Relaxed crystal structures

K7TaAs4 (Pmn21), relaxed in HSEsol:
{"group": "Pmn2_1", "cell": {"a": 10.145, "b": 9.083, "c": 8.254}, "sites": [["K", "2a", 0, 0.0378, 0], ["K", "2a", 0, 0.3415, 0.2095], ["K", "2a", 0, 0.8988, 0.481], ["K", "4b", 0.21, 0.5346, 0.4999], ["K", "4b", 0.216, 0.167, 0.665], ["Ta", "2a", 0, 0.6756, 0.8743], ["As", "2a", 0, 0.4116, 0.7962], ["As", "2a", 0, 0.6849, 0.1726], ["As", "4b", 0.2031, 0.8078, 0.7788]]}

K2SiAs2 (Ibam), relaxed in HSEsol:
{"group": "Ibam", "cell": {"a": 6.944, "b": 13.175, "c": 6.308}, "sites": [["K", "8j", 0.1647, 0.3563, 0], ["Si", "4a", 0, 0, 0.25], ["As", "8j", 0.1674, 0.1004, 0]]}

KMgAs (P63/mmc), relaxed in HSEsol:
{"group": "P6_3/mmc", "cell": {"a": 4.451, "c": 10.052}, "sites": [["K", "2a", 0, 0, 0], ["Mg", "2d", "1/3", "2/3", 0.75], ["As", "2c", "1/3", "2/3", 0.25]]}

KCaAs (P4/nmm), relaxed in HSEsol:
{"group": "P4/nmm", "origin": 2, "cell": {"a": 5.071, "c": 7.611}, "sites": [["K", "2c", 0.25, 0.25, 0.6236], ["Ca", "2a", 0.75, 0.25, 0], ["As", "2c", 0.25, 0.25, 0.1928]]}
